Relaxed point defects in Be4N2O (R3m)

Each is one defect in a periodic cell, named by the atoms that it adds and removes. Nearby atoms may have rearranged, and its site needn't be the most stable one. Unless it was free, the lattice is the bulk crystal's, which may come from another functional.

La in place of one Be atom (Be63LaN32O16, charge -2, atomic moments summing to 0.6 μB), loosely relaxed in HSE06:
112
Lattice="5.5931 -3.2292 -7.0523 0 6.4583 -7.0523 5.5931 3.2292 7.0523" pbc="T T T"
La 5.557 3.251 -11.671
Be 4.24 4.01 -9.475
Be 5.604 1.648 -9.399
Be 6.968 4.01 -9.397
N 5.6 3.225 -9.243
Be 5.589 -1.65 -7.812
Be 4.194 0.824 -7.822
Be 7.001 0.824 -7.823
Be 2.831 3.223 -7.83
Be 8.379 3.209 -7.823
Be 1.409 5.644 -7.845
Be 4.215 5.623 -7.829
Be 6.975 5.643 -7.821
Be 9.81 5.667 -7.816
Be 5.588 3.231 -7.686
N 5.594 1.59 -6.972
N 4.179 4.044 -6.95
N 7.011 4.045 -6.973
Be 5.594 -0.041 -6.304
Be 4.177 2.414 -6.277
Be 7.008 2.41 -6.282
Be 2.748 4.87 -6.286
Be 5.589 4.861 -6.277
Be 8.421 4.86 -6.305
O 5.591 -0.034 -4.682
O 2.738 0.13 -4.714
O 8.444 0.1 -4.71
O 1.458 2.336 -4.714
O 9.729 2.323 -4.71
O 4.197 2.423 -4.664
O 6.99 2.421 -4.669
O 5.592 4.839 -4.664
O 2.767 4.86 -4.665
O 8.417 4.861 -4.684
O 4.299 7.254 -4.714
O 6.849 7.25 -4.714
Be 5.592 1.596 -4.17
Be 4.184 4.041 -4.168
Be 7.006 4.044 -4.17
Be 4.026 -0.728 -4.122
Be 7.148 -0.737 -4.136
Be 2.768 1.614 -4.127
Be 8.416 1.599 -4.13
Be 1.372 3.876 -4.13
Be 9.807 3.864 -4.137
Be 5.58 6.481 -4.127
Be 2.924 6.558 -4.128
Be 8.235 6.563 -4.122
Be 5.596 -0.023 -2.472
N 5.597 1.605 -2.464
Be 4.2 2.421 -2.466
Be 6.989 2.422 -2.469
N 4.194 4.035 -2.461
N 7 4.036 -2.464
Be 2.782 4.85 -2.489
Be 5.595 4.837 -2.466
Be 8.41 4.851 -2.473
N 4.197 -0.814 -2.447
N 6.999 -0.82 -2.447
N 2.806 1.619 -2.438
N 8.385 1.616 -2.441
N 1.397 4.031 -2.443
N 9.803 4.035 -2.449
N 5.593 6.446 -2.438
N 2.799 6.459 -2.442
N 8.396 6.458 -2.447
Be 2.799 -0.003 -2.318
Be 8.399 -0.007 -2.313
Be 1.392 2.416 -2.297
Be 9.799 2.416 -2.31
Be 4.196 7.271 -2.297
Be 6.995 7.263 -2.316
Be 2.858 1.643 -0.8
Be 5.593 1.606 -0.795
Be 8.331 1.647 -0.805
Be 4.193 4.036 -0.792
Be 6.998 4.039 -0.795
Be 5.597 6.388 -0.8
N 2.849 -0.005 -0.086
N 8.348 0.004 -0.079
N 1.423 2.445 -0.079
N 9.762 2.454 -0.081
N 4.184 7.23 -0.08
N 7.022 7.22 -0.089
N 5.595 -0.008 -0.02
N 4.207 2.425 -0.012
N 6.981 2.427 -0.012
N 2.795 4.843 -0.011
N 5.596 4.829 -0.012
N 8.397 4.844 -0.02
Be 4.226 0.798 0.73
Be 6.959 0.804 0.738
Be 1.592 0.857 0.694
Be 2.809 3.248 0.736
Be 5.593 3.228 0.729
Be 8.375 3.257 0.737
Be 4.184 5.63 0.736
Be 7.014 5.627 0.73
Be 5.646 7.886 0.685
Be 9.535 0.953 0.75
O 1.94 1.127 2.215
O 9.16 1.168 2.229
O 5.586 7.444 2.207
O 5.593 3.228 2.332
Be 4.238 2.438 2.924
Be 6.958 2.44 2.915
Be 5.599 4.795 2.925
N 4.189 2.412 4.591
N 7.015 2.407 4.577
N 5.597 4.849 4.593
Be 5.602 3.221 4.871
N 5.623 3.204 6.734

La in place of one Be atom (Be63LaN32O16, charge -3), relaxed in HSE06:
112
Lattice="5.5931 -3.2292 -7.0523 0 6.4583 -7.0523 5.5931 3.2292 7.0523" pbc="T T T"
La 5.596 3.228 -11.703
Be 5.591 1.675 -9.493
Be 4.251 4.003 -9.496
Be 6.942 4.009 -9.492
N 5.6 3.228 -9.226
Be 5.598 -1.648 -7.818
Be 4.216 0.839 -7.828
Be 6.976 0.84 -7.828
Be 2.838 3.228 -7.829
Be 8.353 3.22 -7.828
Be 4.213 5.615 -7.829
Be 6.971 5.618 -7.827
Be 1.372 5.668 -7.818
Be 9.796 5.652 -7.834
Be 5.597 3.228 -7.683
N 2.805 1.617 -7.07
N 8.381 1.618 -7.066
N 5.593 6.448 -7.07
N 5.595 1.587 -6.944
N 4.173 4.048 -6.942
N 7.012 4.046 -6.944
Be 5.595 -0.072 -6.29
Be 4.182 2.415 -6.273
Be 7.004 2.412 -6.27
Be 2.726 4.884 -6.286
Be 5.59 4.857 -6.272
Be 8.438 4.869 -6.293
O 5.595 -0.035 -4.669
O 2.749 0.115 -4.717
O 8.44 0.119 -4.718
O 1.476 2.319 -4.717
O 9.714 2.32 -4.717
O 4.2 2.423 -4.658
O 6.986 2.424 -4.656
O 5.595 4.837 -4.657
O 2.769 4.86 -4.664
O 8.421 4.859 -4.673
O 4.325 7.246 -4.718
O 6.868 7.248 -4.716
Be 5.594 1.593 -4.166
Be 4.181 4.043 -4.166
Be 7.01 4.045 -4.166
Be 4.038 -0.749 -4.126
Be 7.15 -0.74 -4.119
Be 2.776 1.6 -4.126
Be 8.414 1.603 -4.125
Be 1.372 3.864 -4.125
Be 9.815 3.868 -4.125
Be 5.597 6.481 -4.125
Be 2.939 6.561 -4.12
Be 8.261 6.563 -4.126
Be 5.59 -0.024 -2.472
N 5.593 1.606 -2.458
Be 4.196 2.422 -2.456
Be 6.988 2.423 -2.456
N 4.19 4.038 -2.458
N 6.999 4.038 -2.459
Be 5.593 4.84 -2.456
Be 2.774 4.853 -2.483
Be 8.411 4.855 -2.473
N 4.191 -0.817 -2.446
N 6.994 -0.813 -2.442
N 2.804 1.616 -2.438
N 8.383 1.618 -2.438
N 1.39 4.034 -2.446
N 9.797 4.035 -2.445
N 5.595 6.448 -2.438
N 2.795 6.461 -2.444
N 8.397 6.463 -2.447
Be 2.793 -0.008 -2.301
Be 8.39 -0.006 -2.301
Be 1.39 2.42 -2.293
Be 9.796 2.422 -2.291
Be 4.191 7.267 -2.295
Be 6.997 7.27 -2.294
Be 2.846 1.638 -0.796
Be 5.593 1.6 -0.79
Be 8.34 1.641 -0.796
Be 4.187 4.04 -0.79
Be 7.004 4.042 -0.79
Be 5.596 6.4 -0.796
N 2.84 0.003 -0.087
N 8.343 -0.002 -0.09
N 1.426 2.455 -0.091
N 9.764 2.459 -0.095
N 4.174 7.223 -0.093
N 7.013 7.224 -0.093
N 4.207 2.427 -0.012
N 6.983 2.426 -0.013
N 5.594 4.83 -0.013
Be 4.218 0.795 0.73
Be 6.971 0.794 0.733
Be 9.614 0.91 0.722
Be 5.594 3.228 0.728
Be 2.799 3.256 0.731
Be 8.389 3.252 0.732
Be 4.173 5.636 0.733
Be 7.012 5.637 0.731
Be 5.6 7.877 0.726
Be 1.592 0.914 0.756
O 2.007 1.157 2.234
O 9.187 1.153 2.202
O 5.594 7.379 2.208
O 5.594 3.227 2.328
Be 4.228 2.437 2.913
Be 6.958 2.439 2.918
Be 5.595 4.802 2.918
N 4.174 2.407 4.569
N 7.007 2.411 4.578
N 5.594 4.858 4.577
Be 5.586 3.225 4.878
N 5.569 3.218 6.675

La in place of one Be atom (Be63LaN32O16, atomic moments summing to 0.6 μB), loosely relaxed in HSE06:
112
Lattice="5.5931 -3.2292 -7.0523 0 6.4583 -7.0523 5.5931 3.2292 7.0523" pbc="T T T"
La 5.625 3.211 -11.41
Be 4.212 4.025 -9.313
Be 5.599 1.611 -9.176
N 5.601 3.223 -9.163
Be 6.997 4.031 -9.173
Be 5.59 -1.636 -7.824
Be 4.139 0.8 -7.821
Be 7.058 0.798 -7.828
Be 2.789 3.206 -7.827
Be 8.431 3.173 -7.827
Be 1.387 5.655 -7.825
Be 4.209 5.666 -7.827
Be 6.968 5.701 -7.821
Be 9.804 5.661 -7.824
Be 5.577 3.236 -7.613
N 5.591 1.584 -7.023
N 4.169 4.05 -6.97
N 7.016 4.051 -7.025
Be 5.592 0 -6.326
Be 4.148 2.404 -6.281
Be 7.029 2.398 -6.296
Be 8.388 4.842 -6.326
Be 2.775 4.855 -6.292
Be 5.584 4.891 -6.281
O 5.596 -0.037 -4.704
O 2.74 0.079 -4.706
O 8.447 0.082 -4.703
O 1.437 2.337 -4.709
O 9.744 2.329 -4.703
O 4.194 2.414 -4.68
O 6.991 2.421 -4.692
O 5.598 4.847 -4.68
O 2.768 4.859 -4.67
O 8.422 4.857 -4.705
O 4.287 7.272 -4.709
O 6.893 7.273 -4.706
Be 4.047 -0.75 -4.152
Be 5.594 1.597 -4.179
Be 4.19 4.038 -4.178
Be 7.006 4.043 -4.179
Be 8.265 6.555 -4.152
Be 7.136 -0.728 -4.149
Be 2.77 1.598 -4.135
Be 8.413 1.6 -4.137
Be 1.373 3.868 -4.146
Be 9.79 3.869 -4.149
Be 5.593 6.488 -4.135
Be 2.928 6.561 -4.146
N 4.194 -0.821 -2.454
N 6.991 -0.826 -2.45
Be 5.591 -0.019 -2.484
N 2.806 1.617 -2.451
N 5.595 1.604 -2.476
Be 4.201 2.422 -2.498
Be 6.985 2.424 -2.486
N 1.389 4.038 -2.451
N 4.193 4.036 -2.475
N 7 4.037 -2.476
N 9.802 4.043 -2.45
Be 2.784 4.849 -2.522
Be 5.594 4.836 -2.497
Be 8.403 4.852 -2.483
N 5.594 6.446 -2.451
N 2.789 6.463 -2.451
N 8.4 6.463 -2.454
N 8.381 1.618 -2.45
Be 2.794 -0.002 -2.323
Be 8.393 -0.003 -2.324
Be 1.396 2.415 -2.313
Be 9.791 2.418 -2.324
Be 4.198 7.268 -2.313
Be 6.99 7.266 -2.323
Be 5.591 1.62 -0.807
Be 2.872 1.652 -0.817
Be 8.317 1.654 -0.816
Be 4.204 4.029 -0.809
Be 6.984 4.033 -0.807
Be 5.597 6.371 -0.817
N 2.831 0 -0.086
N 8.356 0.002 -0.082
N 1.419 2.442 -0.087
N 9.768 2.447 -0.081
N 4.187 7.235 -0.087
N 7.007 7.234 -0.085
N 5.592 0.007 -0.011
N 11.174 0.006 -0.009
N 4.208 2.426 -0.01
N 6.98 2.427 -0.012
N 2.807 4.836 -0.005
N 5.594 4.828 -0.011
N 8.382 4.838 -0.011
Be 1.578 0.876 0.644
Be 9.614 0.907 0.65
Be 5.623 7.88 0.645
Be 4.226 0.82 0.733
Be 6.961 0.826 0.741
Be 2.829 3.241 0.741
Be 5.593 3.228 0.733
Be 8.357 3.244 0.741
Be 4.199 5.614 0.741
Be 6.994 5.615 0.733
O 1.863 1.103 2.181
O 9.312 1.08 2.172
O 5.568 7.521 2.182
O 5.593 3.228 2.354
Be 4.221 2.434 2.911
Be 6.969 2.433 2.91
Be 5.594 4.813 2.911
N 4.2 2.421 4.609
N 6.99 2.421 4.61
N 5.594 4.838 4.609
Be 5.593 3.228 4.659
